Relaxed structures: GaPSe4

In GaPSe4, one Se atom in 32 was replaced by Cl or As. All runs used one cell of 48 atoms, in which the atoms and the lattice relaxed.

GaPSe4 (P-42c), relaxed in HSE06+D3 (VASP):
{"group": "P-42c", "cell": {"a": 6.091, "c": 9.231}, "sites": [["Ga", "2a", 0, 0, 0.25], ["P", "2b", 0, 0.5, 0.75], ["Se", "8n", 0.1999, 0.2733, 0.8845]]}

GaPSe4 (P-42c), relaxed in rVV10 (our DFT code):
{"group": "P-42c", "cell": {"a": 6.201, "c": 8.872}, "sites": [["Ga", "2a", 0, 0, 0.25], ["P", "2b", 0, 0.5, 0.75], ["Se", "8n", 0.2018, 0.2715, 0.8942]]}

Cl substituting for Se in GaPSe4 (P-42c), 1 in 32, spin-polarized, relaxed in HSE06+D3 (VASP):
48
Lattice="-0.2941 12.1377 0.0136 -12.2459 0.294 0.0457 5.945 5.93 9.307" pbc="T T T"
Se -7.749 4.717 0.828
Se -4.398 1.25 1.019
Se -10.499 1.493 1.071
Se -1.891 4.913 1.077
Se -4.615 7.386 1.12
Se -1.945 10.941 1.17
Se -8.109 11.088 1.197
Se -10.893 7.844 1.279
Ga -6.339 6.084 2.228
P -3.288 6.096 2.336
Ga -0.247 6.135 2.337
P -9.489 6.413 2.254
P -3.311 12.242 2.347
Ga -0.257 12.218 2.324
Ga -6.375 12.298 2.372
P -9.445 12.419 2.372
Se -7.917 7.436 3.445
Se -4.694 4.885 3.535
Se 1.435 4.907 3.54
Se -1.916 13.534 3.475
Se 1.385 11.039 3.636
Se -8.008 13.614 3.569
Se -1.927 7.234 3.67
Se -4.71 11.125 3.666
Se 1.014 7.712 5.564
Se -7.49 4.613 5.731
Se -7.568 10.599 5.722
Se -1.312 4.314 5.767
Se -5.279 14.019 5.788
Se -5.018 7.944 5.853
Cl 0.789 13.929 5.881
Se -1.61 10.403 6.062
Ga -0.031 6.022 6.925
P -0.085 9.063 6.945
Ga -6.287 6.262 7.011
P -6.331 9.292 7.022
Ga -6.494 12.332 7.003
P -0.347 15.143 7.017
P -6.579 15.362 6.989
Se 1.259 10.505 7.95
Ga -0.915 11.57 8.091
Se 4.402 13.664 8.102
Se 4.701 7.607 8.206
Se 0.933 16.49 8.181
Se -1.136 7.626 8.308
Se -5.226 10.739 8.292
Se -1.609 13.863 8.288
Se -5.395 16.727 8.281

Cl substituting for Se in GaPSe4 (P-42c), 1 in 32, spin-polarized, relaxed in rVV10 (our DFT code):
48
Lattice="-0.4096 12.3288 0.0019 -12.4536 0.41 0.0263 6.0041 5.9601 8.8638" pbc="T T T"
Se -4.487 1.292 0.863
Se -10.706 1.65 0.937
Se -7.927 4.742 0.851
Se -1.957 4.948 0.936
Se -4.723 7.561 1.006
Se -2.058 11.109 1.007
Se -8.394 11.339 0.979
Se -11.099 8.109 1.077
P -9.628 6.638 2.076
Ga -6.474 6.246 2.193
P -3.358 6.215 2.226
Ga -0.246 6.209 2.165
P -3.486 12.42 2.22
Ga -0.386 12.421 2.249
Ga -6.611 12.498 2.228
P -9.734 12.703 2.24
Se 1.463 4.953 3.396
Se -8.058 7.702 3.369
Se -2.098 13.742 3.421
Se -4.798 5.024 3.514
Se -4.943 11.263 3.547
Se -8.217 13.873 3.482
Se -1.917 7.372 3.556
Se 1.269 11.208 3.588
Se 1.091 7.81 5.229
Se -1.378 4.419 5.351
Se -7.699 4.737 5.364
Se -7.817 10.807 5.366
Se -5.484 14.287 5.399
Se -5.147 8.101 5.455
Se -1.668 10.532 5.528
Cl 0.67 14.118 5.527
Ga -0.08 6.126 6.592
P -0.095 9.237 6.558
P -6.845 15.646 6.637
Ga -6.446 6.408 6.658
P -6.489 9.483 6.672
Ga -6.704 12.57 6.664
P -0.551 15.373 6.657
Se 1.175 10.804 7.603
Ga -1.121 11.758 7.625
Se 4.334 13.78 7.805
Se 4.748 7.65 7.94
Se -5.338 10.984 7.949
Se -1.922 14.056 7.867
Se 0.715 16.745 7.93
Se -1.226 7.786 7.972
Se -5.634 17.058 7.964

Cl substituting for Se in GaPSe4 (P-42c), 1 in 32, spin-polarized, relaxed in r2SCAN+D3(BJ) (our DFT code):
48
Lattice="-0.3464 12.1548 0.0119 -12.2502 0.3471 0.0177 5.9407 5.9118 8.9147" pbc="T T T"
Se -4.412 1.279 0.923
Se -7.736 4.687 0.851
Se -10.516 1.56 0.965
Se -1.898 4.898 1.001
Se -4.624 7.427 1.043
Se -10.931 7.964 1.139
Se -1.988 10.951 1.056
Se -8.176 11.118 1.061
P -9.474 6.52 2.065
Ga -6.341 6.142 2.192
Ga -0.231 6.14 2.211
Ga -0.318 12.23 2.234
Ga -6.441 12.314 2.249
P -3.371 12.253 2.236
P -9.513 12.463 2.248
P -3.282 6.13 2.253
Se 1.469 4.877 3.344
Se -7.927 7.553 3.316
Se -1.979 13.539 3.391
Se -4.697 4.949 3.495
Se 1.307 11.032 3.544
Se -4.79 11.112 3.532
Se -8.053 13.647 3.452
Se -1.882 7.273 3.558
Se 1.082 7.695 5.301
Se -1.332 4.336 5.448
Se -7.547 4.656 5.436
Se -7.64 10.656 5.437
Se -5.048 7.979 5.517
Se -5.321 14.068 5.471
Cl 0.744 13.934 5.575
Se -1.613 10.396 5.673
Ga -0.042 6.022 6.626
P -0.084 9.071 6.615
Ga -6.316 6.307 6.69
P -6.353 9.342 6.705
Ga -6.532 12.385 6.695
P -0.436 15.154 6.703
P -6.643 15.418 6.667
Se 1.226 10.55 7.635
Ga -0.973 11.574 7.714
Se 4.343 13.65 7.811
Se 4.694 7.594 7.936
Se -5.212 10.805 7.949
Se -1.727 13.842 7.923
Se 0.832 16.498 7.906
Se -5.438 16.805 7.939
Se -1.197 7.634 7.959

As substituting for Se in GaPSe4 (P-42c), 1 in 32, spin-polarized, relaxed in HSE06+D3 (VASP):
48
Lattice="-0.0508 12.1921 -0.0315 -12.2325 0.0505 0.0708 6.0429 6.0482 9.1509" pbc="T T T"
Se -10.423 1.165 1.032
Se -1.768 4.917 1.032
Se -7.874 4.912 1.093
Se -10.626 7.378 1.106
Se -4.537 7.377 1.064
Se -7.719 10.934 1.105
Se -4.403 1.211 1.16
Se -1.683 11.033 1.176
P -9.253 6.134 2.331
Ga -6.196 6.142 2.308
P -3.137 6.149 2.276
Ga -0.083 6.119 2.265
P -9.134 12.155 2.294
Ga 0.071 12.227 2.277
Ga -6.108 12.191 2.39
P -3.093 12.215 2.42
Se 1.712 10.879 3.437
Se -4.51 4.932 3.531
Se 1.582 4.858 3.472
Se -1.74 7.383 3.478
Se -7.864 7.335 3.579
Se -4.456 10.923 3.601
Se -7.81 13.404 3.568
Se -1.088 13.736 3.745
As 0.819 13.809 5.246
Se -7.357 4.434 5.638
Se -1.498 4.541 5.725
Se -4.955 7.776 5.719
Se 1.16 7.753 5.662
Se -1.409 10.393 5.713
Se -7.44 10.491 5.697
Se -4.981 13.835 5.682
P -0.3 15.235 6.743
Ga -0.166 12.16 6.795
Ga -6.173 6.089 6.931
Ga -0.045 6.07 6.89
P -0.06 9.121 6.921
Ga -6.235 12.183 6.912
P -6.23 15.234 6.874
P -6.208 9.136 6.951
Se 1.133 16.476 7.911
Se -1.418 13.829 8.046
Se 4.728 13.818 8.007
Se 4.828 7.686 8.119
Se 1.133 10.575 8.088
Se -5.034 16.604 8.148
Se -1.165 7.721 8.243
Se -5.034 10.544 8.204

As substituting for Se in GaPSe4 (P-42c), 1 in 32, spin-polarized, relaxed in rVV10 (our DFT code):
48
Lattice="0.0084 12.4277 0.0068 -12.4524 -0.0087 0.0466 6.1979 6.2227 8.8142" pbc="T T T"
Se -10.618 1.117 0.84
Se -1.724 4.981 0.938
Se -4.588 7.48 0.938
Se -4.533 1.246 1.012
Se -7.973 4.961 0.98
Se -10.808 7.466 0.988
Se -7.79 11.084 1.009
Se -1.687 11.215 1.022
Ga 0.098 12.438 2.135
Ga -6.271 6.221 2.221
P -3.154 6.232 2.207
Ga -0.046 6.233 2.226
P -9.263 12.325 2.217
P -9.381 6.219 2.261
Ga -6.176 12.409 2.317
P -3.093 12.459 2.343
Se 1.74 11.1 3.413
Se -4.574 4.98 3.49
Se 1.651 4.979 3.492
Se -7.945 7.458 3.534
Se -1.743 7.513 3.464
Se -4.492 11.093 3.525
Se -7.924 13.628 3.531
Se -0.985 14.12 3.565
As 0.989 14.131 5.065
Se -7.459 4.495 5.334
Se -1.456 4.68 5.448
Se -5.015 7.903 5.385
Se 1.235 7.927 5.367
Se -7.547 10.712 5.429
Se -1.361 10.676 5.412
Se -4.955 14.049 5.399
Ga -6.235 6.181 6.642
Ga -0.083 12.444 6.584
P -6.214 15.501 6.634
P -0.194 15.578 6.587
Ga 0.008 6.236 6.652
P -6.282 9.292 6.687
P -0.008 9.348 6.658
Ga -6.259 12.394 6.667
Se 1.24 16.87 7.818
Se 4.959 7.842 7.914
Se 1.209 10.805 7.911
Se -1.374 14.122 7.889
Se 4.939 14.121 7.857
Se -4.962 16.926 7.908
Se -1.198 7.921 7.981
Se -5.045 10.709 7.981

As substituting for Se in GaPSe4 (P-42c), 1 in 32, spin-polarized, relaxed in r2SCAN+D3(BJ) (our DFT code):
48
Lattice="-0.0367 12.2149 -0.0132 -12.2508 0.0365 0.0509 6.0721 6.0795 8.8319" pbc="T T T"
Se -10.458 1.175 0.927
Se -7.867 4.903 1.019
Se -1.741 4.905 0.974
Se -10.646 7.39 1.027
Se -4.536 7.394 0.993
Se -7.725 10.939 1.019
Se -4.423 1.219 1.064
Se -1.68 11.008 1.076
Ga -6.195 6.147 2.227
P -3.129 6.15 2.205
Ga -0.072 6.131 2.207
P -9.151 12.17 2.207
Ga 0.065 12.226 2.164
P -9.257 6.142 2.251
Ga -6.116 12.207 2.294
P -3.091 12.205 2.331
Se -4.522 4.916 3.447
Se 1.59 4.869 3.419
Se -1.73 7.402 3.412
Se 1.697 10.9 3.365
Se -7.854 7.364 3.488
Se -4.483 10.898 3.485
Se -7.812 13.43 3.477
Se -1.081 13.771 3.603
As 0.874 13.869 5.063
Se -7.366 4.44 5.388
Se 1.194 7.782 5.423
Se -4.93 13.844 5.441
Se -1.469 4.582 5.492
Se -4.944 7.776 5.451
Se -7.446 10.527 5.461
Se -1.361 10.476 5.457
Ga -0.117 12.215 6.592
P -6.193 15.256 6.629
P -0.261 15.295 6.555
Ga -6.164 6.094 6.668
Ga -0.023 6.112 6.656
P -6.197 9.149 6.695
P -0.036 9.17 6.674
Ga -6.205 12.201 6.665
Se 1.164 16.559 7.734
Se 4.776 13.845 7.788
Se -1.401 13.866 7.839
Se 4.848 7.697 7.88
Se -4.995 10.557 7.944
Se 1.165 10.61 7.873
Se -4.973 16.645 7.882
Se -1.181 7.764 7.976
